Relaxed surfaces of Ta3Si (P42/n)

Miller indices refer to the conventional cell with roughly a = 10.2 Å, c = 5.2 Å. A slab's termination, or an adsorbate's site, needn't be the most stable one. Unless it was free, the lattice is the bulk crystal's, which may come from another functional.

A (110) slab (16 Si and 48 Ta atoms), relaxed in r2SCAN:
64
Lattice="5.1936 0 0 0 14.3799 0 0 0 27.8514" pbc="T T F"
Ta 4.032 3.348 7.714
Ta 1.162 10.538 7.714
Si 0.233 5.487 7.756
Ta 2.811 5.889 7.832
Si 4.961 12.676 7.756
Ta 2.383 13.079 7.832
Ta 0.103 0.851 8.157
Ta 5.091 8.041 8.157
Si 2.691 1.229 8.303
Si 2.503 8.419 8.303
Ta 1.449 3.474 8.958
Ta 3.745 10.664 8.958
Ta 1.429 6.443 10.108
Ta 3.765 13.633 10.108
Ta 4.118 4.936 10.192
Ta 1.076 12.126 10.192
Ta 4.029 2.225 10.439
Ta 1.165 9.415 10.439
Ta 1.364 0.74 10.559
Ta 3.829 7.93 10.559
Ta 1.47 3.711 11.696
Ta 3.723 10.901 11.696
Si 2.789 5.942 12.21
Si 2.404 13.132 12.21
Si 0.151 1.71 12.689
Ta 0.156 6.3 12.718
Si 5.043 8.9 12.689
Ta 5.037 13.49 12.718
Ta 2.716 1.194 13.033
Ta 2.478 8.384 13.033
Ta 3.974 3.8 13.2
Ta 1.219 10.99 13.2
Ta 1.219 3.39 14.651
Ta 3.974 10.58 14.651
Ta 2.478 5.996 14.818
Ta 2.716 13.186 14.818
Ta 5.037 0.89 15.133
Ta 0.156 8.08 15.133
Si 5.043 5.48 15.162
Si 0.151 12.67 15.162
Si 2.404 1.248 15.641
Si 2.789 8.438 15.641
Ta 3.723 3.479 16.155
Ta 1.47 10.669 16.155
Ta 3.829 6.45 17.293
Ta 1.364 13.64 17.293
Ta 1.165 4.965 17.412
Ta 4.029 12.155 17.412
Ta 3.765 0.747 17.744
Ta 1.076 2.254 17.659
Ta 1.429 7.937 17.744
Ta 4.118 9.444 17.659
Ta 3.745 3.715 18.893
Ta 1.449 10.905 18.893
Si 2.503 5.961 19.549
Si 2.691 13.151 19.549
Ta 5.091 6.339 19.694
Ta 0.103 13.529 19.694
Ta 2.383 1.301 20.019
Ta 2.811 8.491 20.019
Si 4.961 1.703 20.095
Ta 1.162 3.842 20.138
Si 0.233 8.893 20.095
Ta 4.032 11.032 20.138

A (110) slab with H added as an adsorbate (1 H, 32 Si and 96 Ta atoms), relaxed in r2SCAN with the first 64 atoms held:
129
Lattice="10.3873 0 0 0 14.3799 0 0 0 27.8514" pbc="T T F"
Ta 4.032 3.348 6.464
Ta 9.226 3.348 6.464
Si 0.233 5.487 6.506
Si 5.426 5.487 6.506
Ta 1.162 10.538 6.464
Ta 6.355 10.538 6.464
Si 4.961 12.676 6.506
Si 10.155 12.676 6.506
Ta 2.811 5.889 6.582
Ta 8.004 5.889 6.582
Ta 2.383 13.079 6.582
Ta 7.577 13.079 6.582
Ta 0.103 0.851 6.907
Ta 5.297 0.851 6.907
Ta 5.091 8.041 6.907
Ta 10.284 8.041 6.907
Si 2.691 1.229 7.053
Si 7.884 1.229 7.053
Si 2.503 8.419 7.053
Si 7.697 8.419 7.053
Ta 1.449 3.474 7.708
Ta 6.642 3.474 7.708
Ta 3.745 10.664 7.708
Ta 8.938 10.664 7.708
Ta 4.118 4.936 8.942
Ta 9.312 4.936 8.942
Ta 1.429 6.443 8.858
Ta 6.622 6.443 8.858
Ta 1.076 12.126 8.942
Ta 6.269 12.126 8.942
Ta 3.765 13.633 8.858
Ta 8.959 13.633 8.858
Ta 4.029 2.225 9.189
Ta 9.222 2.225 9.189
Ta 1.165 9.415 9.189
Ta 6.359 9.415 9.189
Ta 1.364 0.74 9.309
Ta 6.558 0.74 9.309
Ta 3.829 7.93 9.309
Ta 9.023 7.93 9.309
Ta 1.47 3.711 10.446
Ta 6.664 3.711 10.446
Ta 3.723 10.901 10.446
Ta 8.917 10.901 10.446
Si 2.789 5.942 10.96
Si 7.983 5.942 10.96
Si 2.404 13.132 10.96
Si 7.598 13.132 10.96
Si 0.151 1.71 11.439
Si 5.345 1.71 11.439
Si 5.043 8.9 11.439
Si 10.236 8.9 11.439
Ta 0.156 6.3 11.468
Ta 5.35 6.3 11.468
Ta 5.037 13.49 11.468
Ta 10.231 13.49 11.468
Ta 2.716 1.194 11.783
Ta 7.91 1.194 11.783
Ta 2.478 8.384 11.783
Ta 7.671 8.384 11.783
Ta 3.974 3.8 11.95
Ta 9.168 3.8 11.95
Ta 1.219 10.99 11.95
Ta 6.413 10.99 11.95
Ta 1.218 3.39 13.402
Ta 6.412 3.392 13.398
Ta 3.977 10.58 13.399
Ta 9.17 10.582 13.4
Ta 2.476 5.995 13.57
Ta 7.668 5.997 13.572
Ta 2.719 13.189 13.574
Ta 7.913 13.185 13.57
Ta 5.034 0.886 13.882
Ta 10.229 0.887 13.888
Si 5.042 5.482 13.913
Si 10.235 5.482 13.914
Ta 0.155 8.082 13.884
Ta 5.351 8.081 13.886
Si 0.154 12.675 13.911
Si 5.346 12.67 13.911
Si 2.402 1.248 14.392
Si 7.595 1.249 14.387
Si 2.79 8.439 14.391
Si 7.982 8.441 14.39
Ta 3.721 3.48 14.904
Ta 8.914 3.478 14.904
Ta 1.471 10.673 14.895
Ta 6.672 10.674 14.913
Ta 3.829 6.449 16.043
Ta 9.021 6.453 16.044
Ta 6.561 13.639 16.035
Ta 1.363 13.647 16.053
Ta 1.163 4.964 16.165
Ta 6.357 4.963 16.162
Ta 4.022 12.161 16.162
Ta 9.245 12.163 16.165
Ta 1.068 2.244 16.411
Ta 6.265 2.251 16.406
Ta 4.123 9.446 16.411
Ta 9.306 9.447 16.404
Ta 3.764 0.741 16.489
Ta 8.957 0.75 16.487
Ta 1.428 7.936 16.491
Ta 6.622 7.933 16.492
Ta 3.74 3.711 17.641
Ta 8.933 3.713 17.637
Ta 1.475 10.892 17.614
Ta 6.654 10.897 17.656
Si 2.503 5.957 18.299
Si 7.695 5.956 18.297
Si 2.688 13.143 18.284
Si 7.887 13.162 18.267
Ta 5.086 6.332 18.45
Ta 10.285 6.336 18.439
Ta 5.301 13.525 18.438
Ta 0.108 13.542 18.584
Ta 2.374 1.293 18.767
Ta 7.577 1.296 18.763
Si 4.957 1.698 18.84
Si 10.144 1.71 18.844
Ta 2.805 8.489 18.762
Ta 7.994 8.476 18.773
Si 0.219 8.895 18.817
Si 5.422 8.885 18.843
Ta 1.163 3.837 18.886
Ta 6.354 3.841 18.883
Ta 4.037 11.032 18.89
Ta 9.26 11.068 18.889
H 10.136 12.371 20.052

A (110) slab with H added as an adsorbate (1 H, 32 Si and 96 Ta atoms), relaxed in r2SCAN with the first 64 atoms held:
129
Lattice="10.3873 0 0 0 14.3799 0 0 0 27.8514" pbc="T T F"
Ta 4.032 3.348 6.464
Ta 9.226 3.348 6.464
Si 0.233 5.487 6.506
Si 5.426 5.487 6.506
Ta 1.162 10.538 6.464
Ta 6.355 10.538 6.464
Si 4.961 12.676 6.506
Si 10.155 12.676 6.506
Ta 2.811 5.889 6.582
Ta 8.004 5.889 6.582
Ta 2.383 13.079 6.582
Ta 7.577 13.079 6.582
Ta 0.103 0.851 6.907
Ta 5.297 0.851 6.907
Ta 5.091 8.041 6.907
Ta 10.284 8.041 6.907
Si 2.691 1.229 7.053
Si 7.884 1.229 7.053
Si 2.503 8.419 7.053
Si 7.697 8.419 7.053
Ta 1.449 3.474 7.708
Ta 6.642 3.474 7.708
Ta 3.745 10.664 7.708
Ta 8.938 10.664 7.708
Ta 4.118 4.936 8.942
Ta 9.312 4.936 8.942
Ta 1.429 6.443 8.858
Ta 6.622 6.443 8.858
Ta 1.076 12.126 8.942
Ta 6.269 12.126 8.942
Ta 3.765 13.633 8.858
Ta 8.959 13.633 8.858
Ta 4.029 2.225 9.189
Ta 9.222 2.225 9.189
Ta 1.165 9.415 9.189
Ta 6.359 9.415 9.189
Ta 1.364 0.74 9.309
Ta 6.558 0.74 9.309
Ta 3.829 7.93 9.309
Ta 9.023 7.93 9.309
Ta 1.47 3.711 10.446
Ta 6.664 3.711 10.446
Ta 3.723 10.901 10.446
Ta 8.917 10.901 10.446
Si 2.789 5.942 10.96
Si 7.983 5.942 10.96
Si 2.404 13.132 10.96
Si 7.598 13.132 10.96
Si 0.151 1.71 11.439
Si 5.345 1.71 11.439
Si 5.043 8.9 11.439
Si 10.236 8.9 11.439
Ta 0.156 6.3 11.468
Ta 5.35 6.3 11.468
Ta 5.037 13.49 11.468
Ta 10.231 13.49 11.468
Ta 2.716 1.194 11.783
Ta 7.91 1.194 11.783
Ta 2.478 8.384 11.783
Ta 7.671 8.384 11.783
Ta 3.974 3.8 11.95
Ta 9.168 3.8 11.95
Ta 1.219 10.99 11.95
Ta 6.413 10.99 11.95
Ta 1.218 3.392 13.401
Ta 6.411 3.393 13.4
Ta 3.973 10.582 13.401
Ta 9.169 10.582 13.401
Ta 2.476 5.999 13.57
Ta 7.669 5.999 13.569
Ta 2.714 13.185 13.571
Ta 7.911 13.186 13.572
Ta 5.038 0.889 13.884
Ta 10.234 0.889 13.884
Si 5.041 5.484 13.91
Si 10.236 5.485 13.912
Ta 0.154 8.085 13.887
Ta 5.345 8.081 13.885
Si 0.151 12.672 13.915
Si 5.344 12.673 13.912
Si 2.406 1.25 14.39
Si 7.599 1.251 14.39
Si 2.784 8.444 14.39
Si 7.98 8.442 14.39
Ta 3.721 3.483 14.903
Ta 8.915 3.484 14.902
Ta 1.47 10.676 14.921
Ta 6.666 10.674 14.904
Ta 3.825 6.452 16.038
Ta 9.02 6.454 16.039
Ta 1.366 13.646 16.046
Ta 6.562 13.645 16.043
Ta 1.164 4.969 16.162
Ta 6.355 4.968 16.159
Ta 4.031 12.159 16.161
Ta 9.227 12.156 16.164
Ta 1.074 2.252 16.41
Ta 6.269 2.256 16.409
Ta 4.108 9.447 16.409
Ta 9.299 9.451 16.413
Ta 3.77 0.755 16.489
Ta 8.959 0.752 16.494
Ta 6.613 7.937 16.483
Ta 1.425 7.956 16.499
Ta 3.741 3.721 17.639
Ta 8.935 3.719 17.636
Ta 6.62 10.913 17.65
Ta 1.471 10.905 17.69
Si 2.502 5.969 18.293
Si 7.696 5.955 18.289
Si 2.723 13.176 18.275
Si 7.896 13.16 18.302
Ta 5.09 6.339 18.44
Ta 10.284 6.33 18.436
Ta 5.311 13.539 18.449
Ta 0.125 13.583 18.46
Ta 2.383 1.314 18.767
Ta 7.583 1.31 18.768
Si 4.963 1.713 18.843
Ta 2.796 8.5 18.774
Ta 7.97 8.464 18.771
Si 0.202 8.88 18.845
Si 5.41 8.887 18.84
Si 10.154 1.731 18.853
Ta 6.355 3.848 18.886
Ta 1.169 3.852 18.888
Ta 4.045 11.044 18.898
Ta 9.176 11.002 18.864
H 0.493 11.859 19.249

A (110) slab with S added as an adsorbate (1 S, 32 Si and 96 Ta atoms), relaxed in r2SCAN with the first 64 atoms held:
129
Lattice="10.3873 0 0 0 14.3799 0 0 0 27.8514" pbc="T T F"
Ta 4.032 3.348 6.464
Ta 9.226 3.348 6.464
Si 0.233 5.487 6.506
Si 5.426 5.487 6.506
Ta 1.162 10.538 6.464
Ta 6.355 10.538 6.464
Si 4.961 12.676 6.506
Si 10.155 12.676 6.506
Ta 2.811 5.889 6.582
Ta 8.004 5.889 6.582
Ta 2.383 13.079 6.582
Ta 7.577 13.079 6.582
Ta 0.103 0.851 6.907
Ta 5.297 0.851 6.907
Ta 5.091 8.041 6.907
Ta 10.284 8.041 6.907
Si 2.691 1.229 7.053
Si 7.884 1.229 7.053
Si 2.503 8.419 7.053
Si 7.697 8.419 7.053
Ta 1.449 3.474 7.708
Ta 6.642 3.474 7.708
Ta 3.745 10.664 7.708
Ta 8.938 10.664 7.708
Ta 4.118 4.936 8.942
Ta 9.312 4.936 8.942
Ta 1.429 6.443 8.858
Ta 6.622 6.443 8.858
Ta 1.076 12.126 8.942
Ta 6.269 12.126 8.942
Ta 3.765 13.633 8.858
Ta 8.959 13.633 8.858
Ta 4.029 2.225 9.189
Ta 9.222 2.225 9.189
Ta 1.165 9.415 9.189
Ta 6.359 9.415 9.189
Ta 1.364 0.74 9.309
Ta 6.558 0.74 9.309
Ta 3.829 7.93 9.309
Ta 9.023 7.93 9.309
Ta 1.47 3.711 10.446
Ta 6.664 3.711 10.446
Ta 3.723 10.901 10.446
Ta 8.917 10.901 10.446
Si 2.789 5.942 10.96
Si 7.983 5.942 10.96
Si 2.404 13.132 10.96
Si 7.598 13.132 10.96
Si 0.151 1.71 11.439
Si 5.345 1.71 11.439
Si 5.043 8.9 11.439
Si 10.236 8.9 11.439
Ta 0.156 6.3 11.468
Ta 5.35 6.3 11.468
Ta 5.037 13.49 11.468
Ta 10.231 13.49 11.468
Ta 2.716 1.194 11.783
Ta 7.91 1.194 11.783
Ta 2.478 8.384 11.783
Ta 7.671 8.384 11.783
Ta 3.974 3.8 11.95
Ta 9.168 3.8 11.95
Ta 1.219 10.99 11.95
Ta 6.413 10.99 11.95
Ta 1.217 3.396 13.399
Ta 6.409 3.395 13.399
Ta 3.975 10.585 13.4
Ta 9.17 10.585 13.403
Ta 2.474 6.003 13.57
Ta 7.667 6.002 13.569
Ta 2.711 13.188 13.576
Ta 7.913 13.186 13.574
Ta 5.036 0.89 13.881
Ta 10.233 0.887 13.889
Si 5.039 5.486 13.91
Si 10.233 5.488 13.91
Ta 0.153 8.088 13.885
Ta 5.349 8.085 13.885
Si 0.151 12.672 13.918
Si 5.346 12.676 13.911
Si 2.402 1.251 14.389
Si 7.595 1.252 14.384
Si 2.788 8.449 14.383
Si 7.98 8.448 14.389
Ta 3.717 3.486 14.901
Ta 8.913 3.483 14.897
Ta 1.477 10.681 14.933
Ta 6.668 10.682 14.913
Ta 3.826 6.458 16.036
Ta 9.016 6.455 16.039
Ta 6.563 13.643 16.046
Ta 1.363 13.648 16.055
Ta 1.161 4.966 16.153
Ta 6.353 4.97 16.157
Ta 4.022 12.16 16.154
Ta 9.242 12.162 16.182
Ta 1.067 2.248 16.413
Ta 6.272 2.257 16.403
Ta 4.111 9.449 16.404
Ta 9.308 9.453 16.408
Ta 3.773 0.759 16.482
Ta 8.958 0.758 16.478
Ta 6.614 7.946 16.486
Ta 1.422 7.952 16.478
Ta 3.749 3.725 17.635
Ta 8.924 3.726 17.627
Ta 1.484 10.907 17.708
Ta 6.618 10.904 17.661
Si 2.741 13.218 18.237
Si 2.5 5.967 18.278
Si 7.689 5.958 18.294
Si 7.902 13.15 18.304
Ta 5.085 6.341 18.444
Ta 10.277 6.321 18.432
Ta 5.312 13.533 18.456
Ta 0.102 13.642 18.553
Ta 2.375 1.323 18.77
Ta 7.588 1.294 18.76
Si 4.966 1.71 18.832
Ta 2.798 8.489 18.758
Ta 7.964 8.467 18.782
Si 0.196 8.855 18.812
Si 5.397 8.893 18.842
Si 10.14 1.768 18.86
Ta 6.354 3.85 18.886
Ta 1.171 3.863 18.883
Ta 9.165 11.006 18.938
Ta 4.017 11.053 18.914
S 0.714 11.88 20.077

A (110) slab with S added as an adsorbate (1 S, 32 Si and 96 Ta atoms), relaxed in r2SCAN with the first 64 atoms held:
129
Lattice="10.3873 0 0 0 14.3799 0 0 0 27.8514" pbc="T T F"
Ta 4.032 3.348 6.464
Ta 9.226 3.348 6.464
Si 0.233 5.487 6.506
Si 5.426 5.487 6.506
Ta 1.162 10.538 6.464
Ta 6.355 10.538 6.464
Si 4.961 12.676 6.506
Si 10.155 12.676 6.506
Ta 2.811 5.889 6.582
Ta 8.004 5.889 6.582
Ta 2.383 13.079 6.582
Ta 7.577 13.079 6.582
Ta 0.103 0.851 6.907
Ta 5.297 0.851 6.907
Ta 5.091 8.041 6.907
Ta 10.284 8.041 6.907
Si 2.691 1.229 7.053
Si 7.884 1.229 7.053
Si 2.503 8.419 7.053
Si 7.697 8.419 7.053
Ta 1.449 3.474 7.708
Ta 6.642 3.474 7.708
Ta 3.745 10.664 7.708
Ta 8.938 10.664 7.708
Ta 4.118 4.936 8.942
Ta 9.312 4.936 8.942
Ta 1.429 6.443 8.858
Ta 6.622 6.443 8.858
Ta 1.076 12.126 8.942
Ta 6.269 12.126 8.942
Ta 3.765 13.633 8.858
Ta 8.959 13.633 8.858
Ta 4.029 2.225 9.189
Ta 9.222 2.225 9.189
Ta 1.165 9.415 9.189
Ta 6.359 9.415 9.189
Ta 1.364 0.74 9.309
Ta 6.558 0.74 9.309
Ta 3.829 7.93 9.309
Ta 9.023 7.93 9.309
Ta 1.47 3.711 10.446
Ta 6.664 3.711 10.446
Ta 3.723 10.901 10.446
Ta 8.917 10.901 10.446
Si 2.789 5.942 10.96
Si 7.983 5.942 10.96
Si 2.404 13.132 10.96
Si 7.598 13.132 10.96
Si 0.151 1.71 11.439
Si 5.345 1.71 11.439
Si 5.043 8.9 11.439
Si 10.236 8.9 11.439
Ta 0.156 6.3 11.468
Ta 5.35 6.3 11.468
Ta 5.037 13.49 11.468
Ta 10.231 13.49 11.468
Ta 2.716 1.194 11.783
Ta 7.91 1.194 11.783
Ta 2.478 8.384 11.783
Ta 7.671 8.384 11.783
Ta 3.974 3.8 11.95
Ta 9.168 3.8 11.95
Ta 1.219 10.99 11.95
Ta 6.413 10.99 11.95
Ta 1.218 3.39 13.404
Ta 6.411 3.393 13.402
Ta 3.968 10.577 13.402
Ta 9.165 10.579 13.4
Ta 2.471 5.994 13.568
Ta 7.668 5.994 13.57
Ta 2.709 13.182 13.573
Ta 7.906 13.184 13.57
Ta 5.033 0.886 13.888
Ta 10.233 0.891 13.879
Si 5.036 5.481 13.911
Si 10.234 5.481 13.915
Ta 0.149 8.079 13.885
Ta 5.344 8.077 13.881
Si 0.146 12.671 13.917
Si 5.338 12.667 13.91
Si 2.406 1.246 14.393
Si 7.592 1.25 14.381
Si 2.783 8.435 14.392
Si 7.978 8.435 14.392
Ta 3.713 3.483 14.906
Ta 8.923 3.475 14.906
Ta 1.467 10.668 14.91
Ta 6.66 10.667 14.904
Ta 3.821 6.446 16.042
Ta 9.019 6.447 16.047
Ta 6.549 13.628 16.04
Ta 1.363 13.645 16.051
Ta 1.148 4.946 16.171
Ta 6.356 4.962 16.156
Ta 4.019 12.159 16.167
Ta 9.216 12.151 16.166
Ta 1.08 2.24 16.404
Ta 6.262 2.246 16.403
Ta 4.108 9.44 16.406
Ta 9.307 9.441 16.411
Ta 3.765 0.743 16.498
Ta 8.954 0.739 16.467
Ta 1.418 7.927 16.49
Ta 6.614 7.931 16.49
Ta 3.728 3.694 17.615
Ta 8.956 3.727 17.643
Ta 6.635 10.894 17.643
Ta 1.448 10.905 17.651
Si 2.483 5.939 18.289
Si 7.689 5.96 18.292
Si 7.872 13.141 18.296
Si 2.679 13.151 18.323
Ta 5.075 6.319 18.439
Ta 0.09 13.533 18.443
Ta 5.275 13.534 18.445
Ta 10.274 6.335 18.465
Si 10.129 1.684 18.73
Ta 7.585 1.288 18.763
Si 4.97 1.709 18.807
Ta 2.801 8.468 18.765
Ta 7.992 8.488 18.764
Si 0.231 8.886 18.839
Si 5.413 8.878 18.833
Ta 6.358 3.832 18.873
Ta 4.025 11.024 18.884
Ta 9.214 11.022 18.884
Ta 2.397 1.28 19.002
Ta 1.216 3.815 19.019
S 1.702 2.472 20.955
